Relaxed crystal structures

Mg4W2O9 (C2/c), relaxed in r2SCAN+U:
{"group": "C2/c", "cell": {"a": 8.996, "b": 5.123, "c": 13.932, "beta": 90.87}, "sites": [["Mg", "8f", 0.1694, 0.0043, 0.3109], ["Mg", "8f", 0.1724, 0.0027, 0.5177], ["W", "8f", 0.0031, 0.493, 0.6444], ["O", "4e", 0, 0.2174, 0.25], ["O", "8f", 0.0119, 0.1749, 0.9137], ["O", "8f", 0.1481, 0.3564, 0.751], ["O", "8f", 0.1549, 0.301, 0.4165], ["O", "8f", 0.1741, 0.3466, 0.0857]]}

Ca2W2O7 (I41/a), relaxed in r2SCAN+U:
{"group": "I4_1/a", "origin": 2, "cell": {"a": 7.341, "c": 10.337}, "sites": [["Ca", "8c", 0, 0, 0], ["W", "8d", 0, 0, 0.5], ["O", "4a", 0, 0.25, 0.125], ["O", "8e", 0, 0.25, 0.4282], ["O", "16f", 0.1891, 0.0554, 0.6205]]}

LiWO3 (Cc), relaxed in r2SCAN+U:
{"group": "Cc", "cell": {"a": 8.906, "b": 5.054, "c": 5.463, "beta": 122.91}, "sites": [["Li", "4a", 0, 0.2478, 0], ["W", "4a", 0.2186, 0.25, 0.6516], ["O", "4a", 0.1494, 0.4476, 0.888], ["O", "4a", 0.2743, 0.0614, 0.3849], ["O", "4a", 0.4668, 0.3701, 0.8869]]}

LiWO3 (Pnma), relaxed in r2SCAN+U:
{"group": "Pbnm", "cell": {"a": 5.15, "b": 5.295, "c": 7.544}, "sites": [["Li", "4c", 1.0087, 0.0207, 0.25], ["W", "4b", 0.5, 0, 0], ["O", "4c", 0.1148, 0.4585, 0.25], ["O", "8d", 0.6746, 0.3045, 0.0579]]}

Ca2VWO6 (P21/c), relaxed in r2SCAN+U:
{"group": "P2_1/n", "cell": {"a": 5.407, "b": 5.545, "c": 7.703, "beta": 89.44}, "sites": [["Ca", "4e", 0.9841, 0.0478, 0.2484], ["V", "2c", 0, 0.5, 0], ["W", "2b", 0.5, 0, 0], ["O", "4e", 0.0867, 0.4769, 0.2598], ["O", "4e", 0.7079, 0.2914, 0.0481], ["O", "4e", 0.2056, 0.2089, 0.9551]]}

La2W2O7 (I41/a), relaxed in r2SCAN+U:
{"group": "I4_1/a", "origin": 2, "cell": {"a": 7.527, "c": 10.644}, "sites": [["La", "8c", 0, 0, 0], ["W", "8d", 0, 0, 0.5], ["O", "4a", 0, 0.25, 0.125], ["O", "8e", 0, 0.25, 0.4211], ["O", "16f", 0.2041, 0.0427, 0.6322]]}

CaLaW2O7 (C2/c), relaxed in r2SCAN+U:
{"group": "C2/c", "cell": {"a": 10.516, "b": 10.431, "c": 7.359, "beta": 134.38}, "sites": [["Ca", "4a", 0, 0, 0], ["La", "4c", 0.25, 0.25, 0], ["W", "4b", 0, 0.5, 0], ["W", "4d", 0.25, 0.25, 0.5], ["O", "4e", 0, 0.1823, 0.25], ["O", "4e", 0, 0.5789, 0.25], ["O", "4e", 0, 0.8771, 0.25], ["O", "8f", 0.2043, 0.3701, 0.6486], ["O", "8f", 0.2062, 0.3801, 0.2581]]}

Ac2W2O7 (I41/a), relaxed in r2SCAN+U:
{"group": "I4_1/a", "origin": 2, "cell": {"a": 7.662, "c": 10.856}, "sites": [["Ac", "8c", 0, 0, 0], ["W", "8d", 0, 0, 0.5], ["O", "4a", 0, 0.25, 0.125], ["O", "8e", 0, 0.25, 0.4259], ["O", "16f", 0.2009, 0.0483, 0.6317]]}

La4W3MoO14 (C2/m), relaxed in r2SCAN+U:
{"group": "C2/m", "cell": {"a": 12.95, "b": 7.503, "c": 7.537, "beta": 124.51}, "sites": [["La", "2a", 0, 0, 0], ["La", "2c", 0, 0, 0.5], ["La", "4e", 0.25, 0.25, 0], ["W", "2b", 0, 0.5, 0], ["W", "4f", 0.25, 0.25, 0.5], ["Mo", "2d", 0, 0.5, 0.5], ["O", "4i", 0.1244, 0, 0.8733], ["O", "4i", 0.1708, 0, 0.4047], ["O", "4i", 0.4192, 0, 0.1585], ["O", "8j", 0.1195, 0.301, 0.1683], ["O", "8j", 0.1315, 0.2863, 0.5907]]}

PbWO3 (P1), relaxed in r2SCAN+U:
{"group": "P1", "cell": {"a": 7.406, "b": 7.434, "c": 7.439, "alpha": 89.7, "beta": 60.26, "gamma": 60.21}, "sites": [["Pb", "1a", 0, 0, 0], ["Pb", "1a", 0.0007, 0.0141, 0.505], ["Pb", "1a", 0.51, 0.01, 0.5062], ["Pb", "1a", 0.5193, 0.5128, 0.4853], ["W", "1a", 0.0016, 0.5159, 0.0019], ["W", "1a", 0.0123, 0.5136, 0.4952], ["W", "1a", 0.5041, 0.0166, 0.9974], ["W", "1a", 0.5097, 0.5133, 0.9917], ["O", "1a", 0.1203, 0.4569, 0.6813], ["O", "1a", 0.2455, 0.5976, 0.9378], ["O", "1a", 0.2498, 0.5934, 0.315], ["O", "1a", 0.2556, 0.206, 0.3059], ["O", "1a", 0.2705, 0.2, 0.912], ["O", "1a", 0.3874, 0.8352, 0.0528], ["O", "1a", 0.6494, 0.1862, 0.924], ["O", "1a", 0.7427, 0.455, 0.0837], ["O", "1a", 0.7542, 0.8413, 0.0752], ["O", "1a", 0.7574, 0.8367, 0.6748], ["O", "1a", 0.7639, 0.432, 0.6764], ["O", "1a", 0.8568, 0.5863, 0.3333]]}

PbLa2ThW4O14 (C2/m), relaxed in r2SCAN+U:
{"group": "C2/m", "cell": {"a": 12.678, "b": 7.585, "c": 7.488, "beta": 123.48}, "sites": [["Pb", "2a", 0, 0, 0], ["Th", "2c", 0, 0, 0.5], ["La", "4e", 0.25, 0.25, 0], ["W", "2b", 0, 0.5, 0], ["W", "4f", 0.25, 0.25, 0.5], ["W", "2d", 0, 0.5, 0.5], ["O", "4i", 0.1262, 0, 0.854], ["O", "4i", 0.1712, 0, 0.4171], ["O", "4i", 0.4158, 0, 0.1599], ["O", "8j", 0.1226, 0.3077, 0.1749], ["O", "8j", 0.1258, 0.2813, 0.5865]]}

MgCrW2O8 (Cmmm), relaxed in r2SCAN+U:
{"group": "Cmmm", "cell": {"a": 6.45, "b": 6.709, "c": 5.985}, "sites": [["Cr", "2a", 0, 0, 0], ["Mg", "2d", 0, 0, 0.5], ["W", "4l", 0, 0.5, 0.2443], ["O", "8o", 0.2088, 0, 0.2375], ["O", "4i", 0, 0.2963, 0], ["O", "4j", 0, 0.3145, 0.5]]}

TlWO3 (I41/a), relaxed in r2SCAN+U:
{"group": "I4_1/a", "origin": 2, "cell": {"a": 7.519, "c": 10.475}, "sites": [["Tl", "8c", 0, 0, 0], ["W", "8d", 0, 0, 0.5], ["O", "8e", 0, 0.25, 0.4409], ["O", "16f", 0.1779, 0.0626, 0.6229]]}
